Relaxed structures from a DFT study of Nb on Mo's site beside a vacancy of Te in free-standing monolayer 2H-MoTe2

They can include metastable forms and reference structures, such as a clean host or a free molecule. Learned potentials proposed many of the starting structures, and made any amorphous part.

A slab (Mo35NbTe71, net moment 1 μB), relaxed in r2SCAN+rVV10:
107
Lattice="21.2375 0 0 -10.6187 18.3922 0 0 0 20" pbc="T T F"
Te -0.001 2.078 8.127
Te 3.542 2.069 8.198
Te 17.694 2.069 8.199
Te -1.8 5.109 8.18
Te 1.798 5.109 8.18
Te -8.84 17.34 8.173
Te 8.839 17.34 8.173
Te 7.08 2.053 8.264
Te 10.618 2.05 8.286
Te 14.156 2.053 8.263
Te 5.311 5.115 8.272
Te 8.849 5.115 8.282
Te 12.386 5.115 8.282
Te 15.925 5.115 8.272
Te -3.549 8.177 8.257
Te -0.001 8.165 8.259
Te 3.547 8.177 8.257
Te 7.082 8.178 8.28
Te 10.618 8.178 8.291
Te 14.154 8.178 8.279
Te -5.31 11.238 8.282
Te -1.772 11.238 8.265
Te 1.771 11.238 8.265
Te 5.309 11.237 8.282
Te 8.849 11.241 8.28
Te 12.387 11.241 8.28
Te -7.076 14.294 8.259
Te -3.541 14.305 8.268
Te 0 14.306 8.275
Te 3.54 14.305 8.268
Te 7.075 14.295 8.26
Te 10.618 14.313 8.284
Te -5.312 17.377 8.264
Te -1.769 17.375 8.267
Te 1.768 17.375 8.267
Te 5.311 17.377 8.264
Mo -1.731 3.075 9.932
Mo 1.73 3.075 9.931
Nb 0 0.034 9.957
Mo 3.493 0.043 10.003
Mo 17.743 0.043 10.004
Mo 5.285 3.058 10.047
Mo 15.951 3.058 10.047
Mo -3.513 6.127 10.045
Mo -0.001 6.05 9.991
Mo 3.511 6.126 10.045
Mo -8.826 15.345 10.049
Mo 8.825 15.345 10.05
Mo 7.078 0.013 10.056
Mo 14.158 0.014 10.056
Mo 8.835 3.072 10.073
Mo 12.401 3.072 10.073
Mo 7.077 6.136 10.073
Mo 10.618 6.13 10.081
Mo 14.159 6.137 10.073
Mo -5.305 9.185 10.07
Mo -1.78 9.185 10.051
Mo 1.779 9.184 10.051
Mo 5.303 9.185 10.071
Mo 8.844 9.202 10.08
Mo 12.393 9.202 10.08
Mo -7.082 12.267 10.071
Mo -3.534 12.262 10.066
Mo -0.001 12.251 10.061
Mo 3.533 12.262 10.066
Mo 7.08 12.267 10.072
Mo 10.618 12.261 10.074
Mo -5.32 15.324 10.056
Mo -1.776 15.332 10.063
Mo 1.776 15.332 10.063
Mo 5.318 15.324 10.056
Mo -0.001 18.388 10.068
Te 3.426 2.058 11.795
Te 17.809 2.059 11.796
Te -1.726 5.027 11.803
Te 1.725 5.026 11.803
Te 5.284 5.102 11.842
Te 15.951 5.102 11.842
Te -0.001 8.108 11.805
Te 10.618 14.338 11.835
Te -8.867 17.424 11.837
Te -5.355 17.403 11.816
Te 5.353 17.403 11.816
Te 8.867 17.425 11.838
Te 7.049 2.047 11.856
Te 10.618 2.045 11.859
Te 14.187 2.047 11.857
Te 8.841 5.109 11.873
Te 12.395 5.109 11.873
Te -3.526 8.155 11.856
Te 3.524 8.155 11.856
Te 7.071 8.175 11.872
Te 10.618 8.179 11.872
Te 14.165 8.175 11.873
Te -5.305 11.239 11.859
Te -1.766 11.224 11.855
Te 1.765 11.224 11.855
Te 5.304 11.239 11.859
Te 8.847 11.251 11.873
Te 12.389 11.251 11.872
Te -7.083 14.32 11.86
Te -3.548 14.313 11.856
Te -0.001 14.304 11.851
Te 3.547 14.313 11.857
Te 7.082 14.32 11.861
Te -1.781 17.376 11.858
Te 1.78 17.376 11.858

A slab (Mo35NbTe71, net moment 3 μB), relaxed in r2SCAN+rVV10:
107
Lattice="21.2375 0 0 -10.6187 18.3922 0 0 0 20" pbc="T T F"
Te 3.617 2.027 8.116
Te 17.623 2.026 8.117
Te 0.001 2.093 8.239
Te -1.785 5.157 8.184
Te 1.788 5.157 8.182
Te 0.001 8.203 8.241
Te -8.827 17.336 8.184
Te 8.83 17.336 8.185
Te 7.099 2.049 8.271
Te 10.62 2.045 8.287
Te 14.142 2.049 8.272
Te 5.324 5.112 8.262
Te 8.859 5.117 8.281
Te 12.381 5.117 8.282
Te 15.917 5.112 8.263
Te -3.551 8.191 8.263
Te 3.554 8.191 8.263
Te 7.087 8.182 8.289
Te 10.62 8.183 8.296
Te 14.154 8.181 8.29
Te -5.312 11.245 8.287
Te -1.771 11.246 8.277
Te 1.774 11.246 8.276
Te 5.314 11.245 8.286
Te 8.853 11.245 8.292
Te 12.387 11.244 8.293
Te -7.072 14.291 8.267
Te -3.534 14.301 8.276
Te 0.001 14.305 8.282
Te 3.536 14.301 8.276
Te 7.075 14.291 8.267
Te 10.62 14.319 8.304
Te -5.299 17.363 8.275
Te -1.76 17.367 8.268
Te 1.763 17.367 8.269
Te 5.302 17.363 8.275
Mo 1.93 3.052 9.892
Mo 19.311 3.051 9.893
Mo 3.512 0.058 10.01
Mo 17.727 0.057 10.011
Mo 5.271 3.044 10.036
Mo 15.969 3.044 10.037
Mo -3.533 6.128 10.035
Mo 0.003 6.144 10.008
Mo 3.536 6.128 10.033
Nb 10.621 18.379 9.974
Mo 7.096 0.004 10.058
Mo 14.144 0.004 10.059
Mo 8.851 3.078 10.076
Mo 12.39 3.077 10.077
Mo 7.083 6.125 10.072
Mo 10.62 6.136 10.086
Mo 14.157 6.125 10.073
Mo -5.304 9.199 10.078
Mo -1.765 9.188 10.058
Mo 1.767 9.188 10.058
Mo 5.307 9.199 10.077
Mo 8.85 9.202 10.089
Mo 12.391 9.202 10.09
Mo -7.078 12.268 10.084
Mo -3.536 12.261 10.077
Mo 0.001 12.258 10.073
Mo 3.538 12.262 10.077
Mo 7.081 12.268 10.083
Mo 10.62 12.263 10.087
Mo -8.81 15.348 10.062
Mo -5.313 15.311 10.065
Mo -1.77 15.331 10.073
Mo 1.773 15.331 10.073
Mo 5.315 15.311 10.066
Mo 8.812 15.347 10.063
Mo 0.001 18.385 10.074
Te 3.474 2.038 11.848
Te 7.054 2.05 11.845
Te 14.186 2.049 11.846
Te 17.767 2.038 11.849
Te -1.735 5.026 11.772
Te 1.739 5.026 11.772
Te 5.287 5.09 11.835
Te 15.953 5.09 11.836
Te 0.002 8.152 11.843
Te 10.62 14.346 11.841
Te -5.34 17.395 11.815
Te 5.342 17.394 11.816
Te 10.62 2.042 11.867
Te 8.846 5.111 11.879
Te 12.394 5.111 11.879
Te -3.527 8.152 11.854
Te 3.53 8.152 11.853
Te 7.073 8.17 11.873
Te 10.62 8.18 11.884
Te 14.167 8.17 11.874
Te -5.304 11.241 11.875
Te -1.766 11.228 11.864
Te 1.769 11.228 11.864
Te 5.307 11.241 11.874
Te 8.85 11.251 11.883
Te 12.391 11.251 11.884
Te -7.076 14.317 11.876
Te -3.541 14.31 11.868
Te 0.001 14.305 11.865
Te 3.543 14.31 11.868
Te 7.079 14.317 11.876
Te -8.846 17.423 11.852
Te -1.775 17.374 11.869
Te 1.777 17.373 11.869
Te 8.85 17.423 11.852

A slab (Mo35NbTe71, charge +1), relaxed in HSE06:
107
Lattice="21.0747 0 0 -10.5374 18.2512 0 0 0 20" pbc="T T F"
Te 0 2.054 8.002
Te 3.491 2.063 8.3
Te 17.582 2.063 8.299
Te -1.777 5.046 8.269
Te 1.777 5.047 8.269
Te -3.523 8.108 8.345
Te 0 8.122 8.318
Te 3.523 8.109 8.345
Te -1.759 11.159 8.348
Te 1.759 11.159 8.348
Te -7.016 14.183 8.329
Te 7.016 14.183 8.329
Te 7.02 2.037 8.374
Te 10.537 2.039 8.39
Te 14.054 2.037 8.373
Te 5.283 5.074 8.351
Te 8.786 5.071 8.385
Te 12.289 5.071 8.384
Te 15.792 5.075 8.35
Te 7.032 8.107 8.375
Te 10.537 8.111 8.404
Te 14.043 8.107 8.375
Te -5.28 11.153 8.391
Te 5.28 11.153 8.391
Te 8.786 11.157 8.392
Te 12.288 11.156 8.391
Te -3.518 14.205 8.375
Te 0 14.205 8.37
Te 3.517 14.205 8.375
Te 10.537 14.212 8.394
Te -8.792 17.237 8.374
Te -5.26 17.246 8.353
Te -1.749 17.248 8.36
Te 1.748 17.248 8.36
Te 5.26 17.246 8.353
Te 8.792 17.237 8.374
Mo -1.585 2.971 9.977
Mo 1.583 2.973 9.977
Mo 0 6.036 10.045
Mo 3.509 0.054 10.102
Mo 17.565 0.054 10.102
Nb 0.001 0.331 10.103
Mo 5.225 3.056 10.132
Mo 15.848 3.056 10.132
Mo 3.501 6.059 10.112
Mo 17.573 6.058 10.112
Mo -1.758 9.117 10.123
Mo 1.758 9.118 10.123
Mo 0 12.159 10.143
Mo 5.311 15.209 10.15
Mo 7.03 -0.002 10.151
Mo 10.537 -0.001 10.165
Mo 14.044 -0.002 10.151
Mo 8.767 3.048 10.173
Mo 12.307 3.048 10.172
Mo 7.023 6.083 10.166
Mo 10.537 6.078 10.182
Mo 14.052 6.083 10.166
Mo 5.27 9.105 10.159
Mo 8.765 9.133 10.181
Mo 12.309 9.134 10.181
Mo 15.804 9.104 10.158
Mo -7.048 12.207 10.17
Mo -3.501 12.169 10.154
Mo 3.501 12.168 10.154
Mo 7.047 12.208 10.17
Mo 10.538 12.178 10.184
Mo -8.713 15.159 10.169
Mo -5.311 15.208 10.15
Mo -1.761 15.23 10.154
Mo 1.76 15.23 10.154
Mo 8.713 15.16 10.169
Te -1.676 4.949 11.837
Te 1.677 4.95 11.838
Te 6.976 2.034 11.936
Te 14.097 2.034 11.936
Te 3.34 2.066 11.858
Te 17.733 2.065 11.858
Te 5.233 5.064 11.933
Te 15.841 5.064 11.933
Te 0 8.046 11.875
Te -3.484 8.072 11.919
Te 3.484 8.073 11.919
Te -5.264 11.148 11.932
Te -1.748 11.132 11.932
Te 1.748 11.132 11.932
Te 5.263 11.149 11.933
Te -3.52 14.206 11.932
Te 0 14.193 11.93
Te 3.519 14.207 11.932
Te 10.537 14.227 11.95
Te -8.799 17.307 11.884
Te -5.297 17.27 11.915
Te 5.296 17.27 11.915
Te 8.799 17.308 11.884
Te 10.537 2.031 11.952
Te 8.77 5.066 11.967
Te 12.305 5.066 11.967
Te 7.009 8.101 11.965
Te 10.537 8.112 11.962
Te 14.065 8.101 11.965
Te 8.775 11.16 11.968
Te 12.3 11.16 11.969
Te -7 14.199 11.998
Te 7 14.2 11.998
Te -1.761 17.246 11.954
Te 1.761 17.246 11.953

A slab (Mo35NbTe71, charge +1, net moment 4 μB), relaxed in HSE06:
107
Lattice="21.0747 0 0 -10.5374 18.2512 0 0 0 20" pbc="T T F"
Te 3.594 2 8.124
Te 17.481 2 8.123
Te -1.765 5.134 8.187
Te 1.766 5.134 8.187
Te 0 8.151 8.247
Te -8.744 17.192 8.155
Te 8.744 17.192 8.155
Te 7.049 2.033 8.269
Te 10.538 2.027 8.285
Te 14.026 2.033 8.269
Te 0 2.057 8.278
Te 5.28 5.067 8.264
Te 8.79 5.074 8.281
Te 12.285 5.074 8.28
Te 15.795 5.067 8.264
Te -3.524 8.131 8.268
Te 3.524 8.131 8.268
Te 7.031 8.115 8.291
Te 10.537 8.11 8.284
Te 14.044 8.115 8.291
Te 8.785 11.147 8.289
Te 12.29 11.146 8.289
Te -5.271 11.156 8.279
Te -1.761 11.166 8.285
Te 1.761 11.166 8.285
Te 5.271 11.156 8.279
Te -7.028 14.18 8.287
Te -3.508 14.192 8.277
Te 0 14.198 8.283
Te 3.508 14.192 8.277
Te 7.028 14.18 8.287
Te 10.537 14.194 8.267
Te -5.252 17.231 8.273
Te -1.748 17.233 8.276
Te 1.748 17.233 8.276
Te 5.252 17.231 8.273
Mo 1.939 3.051 9.897
Mo 19.135 3.051 9.897
Mo 3.477 0.03 10.012
Mo 17.598 0.03 10.012
Mo 5.238 3.012 10.033
Mo 15.837 3.012 10.032
Mo -3.508 6.081 10.032
Mo 0 6.112 10.017
Mo 3.509 6.081 10.032
Nb 10.537 18.144 9.952
Mo 7.036 0.01 10.056
Mo 14.04 0.01 10.056
Mo 8.784 3.051 10.071
Mo 12.291 3.051 10.071
Mo 7.025 6.073 10.065
Mo 10.538 6.089 10.078
Mo 14.049 6.073 10.065
Mo -5.265 9.134 10.072
Mo -1.752 9.122 10.058
Mo 1.752 9.122 10.058
Mo 5.266 9.135 10.072
Mo 8.793 9.122 10.08
Mo 12.282 9.122 10.08
Mo -3.523 12.171 10.074
Mo 0 12.172 10.072
Mo 3.523 12.171 10.074
Mo 7.026 12.154 10.076
Mo 10.538 12.184 10.074
Mo 14.049 12.154 10.076
Mo -5.266 15.206 10.061
Mo -1.758 15.21 10.071
Mo 1.759 15.21 10.071
Mo 5.266 15.206 10.062
Mo 8.805 15.238 10.051
Mo 12.271 15.237 10.051
Mo 0 18.247 10.071
Te 3.459 2.017 11.843
Te 7.006 2.035 11.84
Te 14.069 2.035 11.84
Te 17.616 2.017 11.843
Te -1.729 5.01 11.779
Te 1.73 5.01 11.78
Te 5.248 5.047 11.824
Te 15.827 5.047 11.824
Te -3.506 8.093 11.843
Te 0 8.107 11.843
Te 3.507 8.093 11.844
Te -7.038 14.206 11.841
Te 7.038 14.206 11.841
Te -5.291 17.26 11.815
Te 5.291 17.26 11.816
Te 10.537 2.028 11.859
Te 8.778 5.071 11.865
Te 12.297 5.071 11.865
Te 7.021 8.105 11.856
Te 10.537 8.108 11.877
Te 14.054 8.105 11.856
Te -1.759 11.15 11.854
Te 1.759 11.15 11.854
Te -5.268 11.153 11.87
Te 5.269 11.153 11.871
Te 8.785 11.153 11.866
Te 12.29 11.153 11.866
Te -3.517 14.201 11.862
Te 0 14.199 11.861
Te 3.518 14.201 11.862
Te 10.538 14.219 11.853
Te -1.762 17.242 11.858
Te 1.762 17.242 11.858
Te -8.777 17.277 11.857
Te 8.777 17.277 11.857

A slab (Mo35NbTe71, net moment 1 μB), relaxed in HSE06:
107
Lattice="21.0747 0 0 -10.5374 18.2512 0 0 0 20" pbc="T T F"
Te 0 2.073 8.021
Te 3.488 2.061 8.305
Te 17.587 2.062 8.305
Te -1.778 5.052 8.276
Te 1.777 5.051 8.277
Te 0 8.121 8.325
Te -7.019 14.183 8.345
Te 7.019 14.184 8.347
Te -8.796 17.237 8.345
Te -5.264 17.242 8.35
Te 8.798 17.237 8.346
Te 7.018 2.036 8.376
Te 10.537 2.036 8.39
Te 14.056 2.037 8.375
Te 5.277 5.075 8.354
Te 8.783 5.071 8.391
Te 12.291 5.071 8.391
Te 15.797 5.075 8.355
Te -3.521 8.11 8.354
Te 3.52 8.109 8.355
Te 7.029 8.108 8.386
Te 10.537 8.11 8.403
Te 14.045 8.109 8.385
Te 8.781 11.149 8.394
Te 12.294 11.149 8.393
Te -5.275 11.151 8.387
Te -1.759 11.159 8.36
Te 1.76 11.159 8.36
Te 5.275 11.152 8.388
Te -3.517 14.202 8.378
Te 0 14.202 8.372
Te 3.518 14.202 8.378
Te 10.537 14.195 8.396
Te -1.752 17.246 8.368
Te 1.752 17.246 8.369
Te 5.265 17.243 8.351
Mo -1.59 2.988 9.985
Mo 1.59 2.986 9.984
Mo 3.504 0.043 10.096
Mo 17.573 0.044 10.097
Nb 0.001 0.29 10.075
Mo 5.225 3.056 10.133
Mo 15.849 3.057 10.133
Mo 0 6.04 10.054
Mo -3.501 6.06 10.121
Mo 3.501 6.059 10.121
Mo -1.754 9.115 10.132
Mo 1.754 9.115 10.132
Mo 7.02 -0.002 10.152
Mo 10.537 0.002 10.166
Mo 14.055 0 10.152
Mo 8.77 3.044 10.174
Mo 12.305 3.043 10.174
Mo 7.016 6.079 10.17
Mo 10.537 6.081 10.185
Mo 14.058 6.08 10.169
Mo 5.264 9.112 10.164
Mo 8.773 9.126 10.184
Mo 12.302 9.126 10.184
Mo 15.81 9.112 10.164
Mo -7.031 12.187 10.173
Mo -3.509 12.167 10.159
Mo 0 12.164 10.15
Mo 3.509 12.167 10.159
Mo 7.031 12.186 10.174
Mo 10.537 12.16 10.181
Mo -8.732 15.185 10.158
Mo -5.299 15.216 10.152
Mo -1.757 15.222 10.158
Mo 1.757 15.222 10.158
Mo 5.298 15.216 10.153
Mo 8.734 15.187 10.159
Te -1.678 4.954 11.846
Te 1.678 4.953 11.846
Te 6.973 2.032 11.935
Te 14.101 2.032 11.935
Te 3.339 2.056 11.854
Te 17.734 2.058 11.854
Te 5.231 5.059 11.938
Te 15.843 5.06 11.937
Te 0 8.047 11.885
Te -3.484 8.074 11.926
Te 3.484 8.074 11.926
Te -5.261 11.148 11.945
Te -1.75 11.135 11.934
Te 1.75 11.135 11.934
Te 5.261 11.148 11.946
Te -3.522 14.207 11.935
Te 0 14.194 11.939
Te 3.522 14.208 11.935
Te 10.538 14.218 11.936
Te -1.766 17.245 11.949
Te 1.766 17.245 11.949
Te -8.808 17.32 11.89
Te -5.308 17.271 11.916
Te 5.308 17.272 11.916
Te 8.81 17.322 11.891
Te 10.537 2.029 11.955
Te 8.768 5.065 11.965
Te 12.306 5.065 11.964
Te 7.009 8.102 11.963
Te 10.537 8.11 11.969
Te 14.065 8.103 11.963
Te 8.774 11.157 11.969
Te 12.301 11.157 11.968
Te -7.013 14.208 11.979
Te 7.014 14.208 11.979

A slab (Mo35NbTe71, net moment 1 μB), relaxed in HSE06:
107
Lattice="21.0747 0 0 -10.5374 18.2512 0 0 0 20" pbc="T T F"
Te 0 2.063 8.141
Te 3.519 2.051 8.196
Te 17.556 2.051 8.197
Te -1.786 5.07 8.177
Te 1.786 5.07 8.177
Te -8.767 17.202 8.168
Te 8.768 17.202 8.169
Te 7.029 2.037 8.263
Te 10.538 2.034 8.288
Te 14.046 2.037 8.263
Te 5.272 5.076 8.273
Te 8.783 5.076 8.281
Te 12.291 5.076 8.281
Te 15.802 5.076 8.273
Te -3.521 8.114 8.256
Te 0 8.1 8.263
Te 3.522 8.115 8.257
Te 7.029 8.115 8.279
Te 10.537 8.115 8.292
Te 14.045 8.115 8.279
Te -5.269 11.15 8.283
Te -1.757 11.152 8.264
Te 1.758 11.152 8.264
Te 5.269 11.15 8.283
Te 8.782 11.153 8.28
Te 12.293 11.153 8.28
Te -7.02 14.182 8.259
Te -3.512 14.194 8.268
Te 0 14.195 8.277
Te 3.512 14.194 8.267
Te 7.02 14.182 8.26
Te 10.537 14.199 8.284
Te -5.269 17.243 8.267
Te -1.754 17.24 8.267
Te 1.754 17.24 8.267
Te 5.27 17.243 8.267
Nb 0 0.014 9.945
Mo -1.731 3.06 9.926
Mo 1.732 3.06 9.926
Mo 3.467 0.044 9.998
Mo 7.029 0.013 10.049
Mo 14.046 0.014 10.049
Mo 17.609 0.044 9.999
Mo 5.246 3.033 10.038
Mo 15.829 3.033 10.039
Mo 0 5.996 9.987
Mo -3.483 6.079 10.037
Mo 3.483 6.079 10.037
Mo -1.768 9.114 10.044
Mo 1.768 9.115 10.044
Mo -8.757 15.225 10.04
Mo -5.277 15.204 10.049
Mo 5.277 15.203 10.049
Mo 8.757 15.225 10.041
Mo 8.769 3.05 10.066
Mo 12.307 3.05 10.066
Mo 7.025 6.089 10.066
Mo 10.537 6.082 10.075
Mo 14.049 6.09 10.066
Mo 5.264 9.112 10.064
Mo 8.776 9.13 10.074
Mo 12.299 9.13 10.074
Mo 15.811 9.112 10.064
Mo -7.027 12.171 10.065
Mo -3.504 12.168 10.059
Mo 0 12.154 10.055
Mo 3.505 12.168 10.06
Mo 7.028 12.171 10.065
Mo 10.537 12.164 10.066
Mo -1.763 15.214 10.057
Mo 1.764 15.214 10.057
Mo 0 18.245 10.061
Te 3.41 2.041 11.783
Te 6.997 2.031 11.842
Te 10.538 2.029 11.843
Te 14.078 2.031 11.842
Te 17.665 2.041 11.784
Te -1.715 4.992 11.795
Te 1.715 4.992 11.794
Te 5.245 5.063 11.826
Te 15.829 5.063 11.826
Te 0 8.045 11.788
Te -3.498 8.091 11.843
Te 3.498 8.091 11.842
Te -1.752 11.138 11.841
Te 1.752 11.138 11.842
Te -5.264 11.152 11.844
Te 5.264 11.152 11.844
Te -7.029 14.209 11.845
Te -3.52 14.202 11.843
Te 0 14.193 11.836
Te 3.52 14.202 11.844
Te 7.029 14.209 11.846
Te 10.538 14.225 11.818
Te -1.766 17.241 11.845
Te 1.766 17.241 11.845
Te -8.794 17.284 11.825
Te -5.311 17.268 11.799
Te 5.311 17.268 11.799
Te 8.795 17.284 11.826
Te 8.774 5.07 11.859
Te 12.301 5.07 11.859
Te 7.018 8.111 11.859
Te 10.537 8.115 11.858
Te 14.057 8.111 11.859
Te 8.78 11.163 11.859
Te 12.294 11.163 11.859

A slab (Mo35NbTe71, net moment 3 μB), relaxed in HSE06:
107
Lattice="21.0747 0 0 -10.5374 18.2512 0 0 0 20" pbc="T T F"
Te 3.59 2.007 8.124
Te 17.485 2.007 8.124
Te 0 2.062 8.243
Te -1.768 5.122 8.202
Te 1.769 5.122 8.202
Te 0 8.148 8.246
Te -8.754 17.194 8.187
Te 8.754 17.194 8.187
Te 7.043 2.031 8.281
Te 10.537 2.027 8.297
Te 14.032 2.031 8.281
Te 5.282 5.069 8.269
Te 8.79 5.075 8.288
Te 12.285 5.075 8.288
Te 15.793 5.069 8.27
Te -3.523 8.129 8.272
Te 3.523 8.128 8.272
Te 7.03 8.115 8.297
Te 10.537 8.117 8.303
Te 14.045 8.115 8.297
Te -5.271 11.156 8.295
Te -1.759 11.16 8.287
Te 1.759 11.16 8.287
Te 5.272 11.156 8.295
Te 8.783 11.154 8.297
Te 12.292 11.154 8.297
Te -7.015 14.176 8.273
Te -3.507 14.19 8.285
Te 0 14.195 8.292
Te 3.507 14.189 8.285
Te 7.015 14.176 8.273
Te 10.537 14.206 8.314
Te -5.26 17.227 8.287
Te -1.748 17.232 8.278
Te 1.748 17.232 8.278
Te 5.26 17.227 8.288
Mo 1.92 3.019 9.9
Mo 19.155 3.019 9.9
Mo 3.484 0.055 10.015
Mo 17.591 0.055 10.015
Mo 5.23 3.02 10.039
Mo 15.845 3.02 10.039
Mo 0 6.118 10.017
Mo 3.516 6.082 10.037
Mo 17.559 6.082 10.037
Nb 10.537 18.21 9.97
Mo 7.041 0.002 10.062
Mo 14.034 0.003 10.062
Mo 8.781 3.053 10.078
Mo 12.294 3.053 10.078
Mo 7.028 6.074 10.073
Mo 10.537 6.086 10.086
Mo 14.047 6.074 10.073
Mo -5.264 9.127 10.078
Mo -1.749 9.118 10.061
Mo 1.749 9.118 10.061
Mo 5.264 9.127 10.078
Mo 8.78 9.129 10.088
Mo 12.295 9.129 10.088
Mo -7.026 12.169 10.083
Mo -3.51 12.167 10.079
Mo 0 12.164 10.076
Mo 3.51 12.167 10.079
Mo 7.026 12.169 10.083
Mo 10.537 12.162 10.084
Mo -8.737 15.226 10.061
Mo -5.272 15.187 10.067
Mo -1.759 15.212 10.076
Mo 1.759 15.212 10.076
Mo 5.272 15.187 10.067
Mo 8.737 15.226 10.061
Mo 0 18.241 10.077
Te 6.999 2.032 11.841
Te 14.075 2.032 11.841
Te -1.728 4.999 11.768
Te 1.728 4.999 11.768
Te 5.248 5.048 11.832
Te 15.826 5.048 11.832
Te -3.503 8.09 11.848
Te 0 8.101 11.848
Te 3.503 8.09 11.848
Te 10.537 14.232 11.827
Te -8.776 17.277 11.848
Te -5.299 17.257 11.81
Te 5.3 17.257 11.81
Te 8.776 17.277 11.848
Te 3.451 2.019 11.851
Te 10.537 2.025 11.86
Te 17.624 2.019 11.851
Te 8.778 5.07 11.873
Te 12.297 5.07 11.873
Te 7.018 8.104 11.865
Te 10.537 8.115 11.875
Te 14.057 8.104 11.865
Te -1.755 11.143 11.859
Te 1.756 11.143 11.859
Te -5.267 11.153 11.867
Te 5.267 11.153 11.867
Te 8.781 11.16 11.876
Te 12.293 11.16 11.876
Te -7.022 14.202 11.87
Te -3.515 14.198 11.864
Te 0 14.195 11.86
Te 3.515 14.198 11.864
Te 7.022 14.202 11.87
Te -1.762 17.239 11.865
Te 1.762 17.239 11.865

A slab (Mo35NbTe71, charge -1), relaxed in r2SCAN+rVV10:
107
Lattice="21.2375 0 0 -10.6187 18.3922 0 0 0 20" pbc="T T F"
Te 0 2.086 8.016
Te 3.51 2.072 8.291
Te 17.728 2.073 8.292
Te -1.789 5.094 8.265
Te 1.787 5.093 8.265
Te 5.313 5.114 8.347
Te 15.923 5.115 8.347
Te 0 8.185 8.318
Te 3.545 8.173 8.35
Te -8.863 17.357 8.275
Te -5.306 17.372 8.33
Te 5.306 17.373 8.33
Te 8.862 17.358 8.274
Te 7.072 2.052 8.36
Te 10.619 2.051 8.382
Te 14.165 2.053 8.36
Te 8.849 5.112 8.39
Te 12.387 5.113 8.391
Te -3.546 8.174 8.35
Te 7.081 8.176 8.387
Te 10.618 8.175 8.398
Te 14.155 8.176 8.387
Te -5.311 11.238 8.376
Te -1.773 11.245 8.358
Te 1.772 11.245 8.358
Te 5.31 11.238 8.375
Te 8.849 11.238 8.389
Te 12.388 11.238 8.39
Te -7.082 14.299 8.358
Te -3.541 14.306 8.364
Te 0 14.309 8.363
Te 3.541 14.307 8.364
Te 7.082 14.3 8.359
Te 10.619 14.3 8.357
Te -1.768 17.376 8.364
Te 1.768 17.376 8.364
Nb 0 0.202 10.012
Mo -1.599 3.021 9.976
Mo 1.6 3.019 9.976
Mo 3.512 0.024 10.073
Mo 7.066 0.004 10.144
Mo 14.171 0.005 10.143
Mo 17.726 0.024 10.073
Mo 5.27 3.074 10.124
Mo 15.967 3.074 10.124
Mo -3.521 6.108 10.119
Mo -0.001 6.09 10.052
Mo 3.52 6.108 10.119
Mo -1.766 9.184 10.134
Mo 1.765 9.184 10.134
Mo -5.318 15.34 10.144
Mo 5.318 15.341 10.144
Mo 8.856 15.336 10.132
Mo 12.382 15.335 10.132
Mo 10.619 0.002 10.164
Mo 8.836 3.063 10.172
Mo 12.401 3.063 10.172
Mo 7.064 6.127 10.172
Mo 10.618 6.132 10.189
Mo 14.173 6.127 10.172
Mo -5.298 9.19 10.168
Mo 5.296 9.19 10.167
Mo 8.846 9.197 10.188
Mo 12.39 9.196 10.188
Mo -7.073 12.268 10.171
Mo -3.538 12.262 10.16
Mo 0 12.26 10.152
Mo 3.537 12.262 10.16
Mo 7.072 12.268 10.171
Mo 10.618 12.272 10.175
Mo -1.771 15.33 10.156
Mo 1.771 15.33 10.156
Te 3.36 2.058 11.839
Te 17.878 2.059 11.839
Te 7.022 2.045 11.938
Te 14.216 2.045 11.939
Te -1.689 4.989 11.853
Te 1.688 4.988 11.851
Te 5.264 5.091 11.939
Te 15.972 5.091 11.939
Te -3.51 8.135 11.934
Te 0 8.107 11.894
Te 3.508 8.135 11.934
Te -1.764 11.221 11.94
Te 1.764 11.222 11.94
Te -7.094 14.339 11.943
Te -3.552 14.318 11.944
Te 0 14.305 11.947
Te 3.551 14.318 11.944
Te 7.093 14.34 11.942
Te 10.618 14.345 11.943
Te -5.363 17.408 11.91
Te -1.787 17.378 11.946
Te 1.787 17.378 11.946
Te 5.363 17.409 11.91
Te -8.895 17.465 11.885
Te 8.894 17.466 11.886
Te 10.619 2.042 11.96
Te 8.832 5.102 11.97
Te 12.404 5.102 11.97
Te 7.06 8.169 11.968
Te 10.618 8.176 11.984
Te 14.176 8.169 11.969
Te -5.301 11.24 11.96
Te 5.299 11.239 11.959
Te 8.844 11.256 11.97
Te 12.392 11.256 11.97
